Relaxed surfaces of BaHf12S8 (P21/m)

Miller indices refer to the conventional cell with roughly a = 5.9 Å, b = 6.8 Å, c = 22.2 Å, beta = 90.1°. A slab's termination, or an adsorbate's site, needn't be the most stable one. Unless it was free, the lattice is the bulk crystal's, which may come from another functional.

A (001) slab with BaHf12S6 beyond the crystal's formula (Ba8Hf96S62), relaxed in r2SCAN:
166
Lattice="5.9426 0 0 0 13.704 0 0 0 59.9426" pbc="T T F"
Ba 3.977 3.386 8.312
Ba 1.028 11.951 8.329
S 0.036 0.044 10.31
S 3.008 1.671 10.326
S 0.113 3.528 10.298
S 3.062 5.239 10.33
S 3.069 8.492 10.347
S 0.031 10.15 10.328
S 3.094 11.963 10.299
Hf 5.021 1.737 11.926
Hf 2.063 3.445 11.927
Hf 2.049 10.234 11.898
Hf 5.042 11.977 11.932
Hf 2.042 13.674 11.93
Hf 5.013 5.132 11.979
Hf 2.059 6.872 11.982
Hf 4.984 8.546 11.983
Hf 1.061 1.715 14.283
Hf 4.03 3.432 14.298
Hf 1.057 5.13 14.3
Hf 4.013 6.842 14.316
Hf 1.053 8.569 14.305
Hf 4.027 10.264 14.297
Hf 1.063 11.97 14.291
Hf 4.039 13.702 14.286
S 0.073 13.699 16.047
S 3.04 1.709 16.051
S 0.067 3.418 16.06
S 3.031 5.13 16.071
S 0.062 6.845 16.064
S 3.032 8.563 16.068
S 0.064 10.274 16.064
S 3.043 11.985 16.052
Hf 1.061 1.705 17.802
Hf 4.028 3.416 17.808
Hf 1.052 5.132 17.81
Hf 4.027 6.847 17.811
Hf 1.053 8.56 17.809
Hf 4.027 10.277 17.809
Hf 1.06 11.988 17.801
Hf 4.033 13.699 17.799
Hf 5.024 1.706 20.134
Hf 2.048 3.419 20.136
Hf 5.018 5.132 20.139
Hf 2.047 6.846 20.138
Hf 5.019 8.561 20.138
Hf 2.047 10.275 20.136
Hf 5.023 11.988 20.135
Hf 2.053 13.697 20.132
S 3.042 1.707 21.872
S 0.068 3.42 21.879
S 3.041 5.133 21.879
S 0.067 6.847 21.879
S 3.039 8.56 21.875
S 0.068 10.274 21.879
S 3.043 11.986 21.877
S 0.071 13.699 21.877
Hf 5.017 1.707 23.637
Hf 2.052 3.417 23.635
Hf 5.021 5.133 23.643
Hf 2.051 6.85 23.636
Hf 5.016 8.56 23.637
Hf 2.052 10.271 23.635
Hf 5.022 11.987 23.642
Hf 2.053 13.702 23.635
Hf 4.025 0.003 26.023
Hf 1.044 1.708 26.007
Hf 4.025 3.412 26.023
Hf 1.079 5.134 26.006
Hf 4.025 6.855 26.023
Hf 1.044 8.56 26.007
Hf 4.025 10.265 26.023
Hf 1.079 11.986 26.006
S 2.978 1.708 27.613
S 0.077 3.442 27.64
S 3.078 5.133 27.615
S 0.077 6.827 27.641
S 2.979 8.56 27.613
S 0.077 10.294 27.641
S 3.078 11.986 27.615
S 0.076 13.679 27.641
Ba 4.872 1.714 29.902
Ba 4.872 8.565 29.902
Ba 1.273 5.139 30.041
Ba 1.273 11.991 30.041
S 0.125 0.025 32.302
S 3.066 1.719 32.327
S 0.125 3.41 32.302
S 3.166 5.144 32.329
S 0.126 6.877 32.302
S 3.067 8.57 32.327
S 0.125 10.262 32.302
S 3.166 11.996 32.329
Hf 5.066 1.718 33.937
Hf 2.12 3.44 33.92
Hf 5.101 5.144 33.935
Hf 2.12 6.849 33.919
Hf 5.066 8.57 33.937
Hf 2.12 10.291 33.92
Hf 5.101 11.996 33.935
Hf 2.12 13.701 33.919
Hf 4.094 0.002 36.307
Hf 1.124 1.719 36.3
Hf 4.093 3.435 36.307
Hf 1.128 5.145 36.306
Hf 4.092 6.854 36.308
Hf 1.123 8.569 36.301
Hf 4.093 10.285 36.307
Hf 1.129 11.996 36.305
S 0.135 0.005 38.063
S 3.104 1.719 38.064
S 0.134 3.432 38.064
S 3.103 5.145 38.07
S 0.131 6.858 38.066
S 3.101 8.57 38.066
S 0.134 10.282 38.064
S 3.106 11.996 38.068
Hf 4.098 0.006 39.805
Hf 1.126 1.72 39.804
Hf 4.097 3.433 39.807
Hf 1.121 5.146 39.809
Hf 4.092 6.859 39.811
Hf 1.121 8.568 39.808
Hf 4.097 10.281 39.807
Hf 1.126 11.995 39.804
Hf 2.117 0.005 42.131
Hf 5.092 1.72 42.132
Hf 2.117 3.436 42.134
Hf 5.084 5.147 42.14
Hf 2.111 6.857 42.144
Hf 5.085 8.568 42.141
Hf 2.118 10.279 42.134
Hf 5.092 11.996 42.133
S 0.14 0.007 43.878
S 3.114 1.722 43.871
S 0.135 3.434 43.883
S 3.104 5.143 43.891
S 0.129 6.857 43.895
S 3.102 8.571 43.89
S 0.138 10.282 43.879
S 3.112 11.993 43.874
Hf 2.132 0.01 45.627
Hf 5.088 1.722 45.643
Hf 2.114 3.42 45.644
Hf 2.117 10.292 45.645
Hf 5.092 11.987 45.638
Hf 5.084 5.137 45.659
Hf 2.105 6.854 45.656
Hf 5.082 8.586 45.652
Hf 1.132 1.72 47.964
Hf 4.082 3.407 48.016
Hf 1.124 5.115 48.017
Hf 4.103 6.882 48.013
Hf 1.102 8.579 48.011
Hf 4.096 10.322 48.045
Hf 1.16 12.011 47.96
Hf 4.086 13.684 47.96
S 3.082 1.613 49.613
S 0.089 3.324 49.645
S 3.137 5.181 49.616
S 0.166 6.808 49.632
S 3.05 8.593 49.643
S 0.171 10.406 49.615
S 3.076 12.064 49.595
Ba 2.168 3.466 51.631
Ba 5.116 8.605 51.614

A (001) slab with BaHf12S6 beyond the crystal's formula (Ba4Hf48S30), relaxed in r2SCAN:
82
Lattice="5.9426 0 0 0 6.852 0 0 0 59.666" pbc="T T F"
Ba 0.924 5.139 8.201
S 3.067 5.139 10.148
S 0.065 0.1 10.21
S 0.065 3.326 10.21
Hf 2.074 0.026 11.808
Hf 2.074 3.4 11.808
Hf 5.026 5.139 11.787
Hf 4.964 1.713 11.86
Hf 1.075 5.139 14.131
Hf 1.056 1.713 14.152
Hf 4.034 3.441 14.165
Hf 4.034 6.837 14.165
S 3.042 1.713 15.916
S 0.073 3.432 15.918
S 3.039 5.139 15.927
S 0.073 6.846 15.918
Hf 4.034 0.002 17.669
Hf 1.063 1.713 17.664
Hf 4.034 3.424 17.669
Hf 1.06 5.139 17.67
Hf 2.052 0 19.996
Hf 5.027 1.713 19.997
Hf 2.052 3.426 19.996
Hf 5.024 5.139 19.999
S 0.072 0 21.74
S 3.044 1.713 21.734
S 0.072 3.426 21.74
S 3.045 5.139 21.739
Hf 2.055 0.003 23.497
Hf 5.019 1.713 23.498
Hf 2.055 3.423 23.497
Hf 5.024 5.139 23.504
Hf 4.027 0.008 25.885
Hf 1.045 1.713 25.869
Hf 4.027 3.418 25.885
Hf 1.081 5.139 25.867
S 2.98 1.713 27.475
S 0.079 3.447 27.503
S 3.08 5.139 27.477
S 0.079 6.831 27.503
Ba 4.873 1.713 29.764
Ba 1.272 5.139 29.902
S 0.123 0.021 32.163
S 3.065 1.713 32.189
S 0.123 3.405 32.163
S 3.165 5.139 32.191
Hf 5.064 1.713 33.799
Hf 2.118 3.434 33.781
Hf 5.099 5.139 33.797
Hf 2.118 6.844 33.781
Hf 1.121 1.713 36.162
Hf 4.09 3.429 36.169
Hf 1.125 5.139 36.168
Hf 4.09 6.849 36.169
S 0.13 0 37.926
S 3.1 1.713 37.927
S 0.13 3.426 37.926
S 3.1 5.139 37.932
Hf 4.093 0 39.67
Hf 1.121 1.713 39.667
Hf 4.093 3.426 39.67
Hf 1.117 5.139 39.669
Hf 5.085 1.713 41.996
Hf 2.111 3.428 41.997
Hf 5.082 5.139 42.002
Hf 2.111 6.85 41.997
S 0.129 0.006 43.748
S 3.106 1.713 43.739
S 0.129 3.42 43.748
S 3.103 5.139 43.75
Hf 2.111 0.015 45.501
Hf 5.07 1.713 45.535
Hf 2.111 3.411 45.501
Hf 5.089 5.139 45.514
Hf 1.181 5.139 47.806
Hf 1.119 1.713 47.879
Hf 4.07 3.452 47.858
Hf 4.07 6.826 47.858
S 3.077 1.713 49.518
S 0.137 3.526 49.456
S 0.137 6.752 49.456
Ba 5.22 1.713 51.465
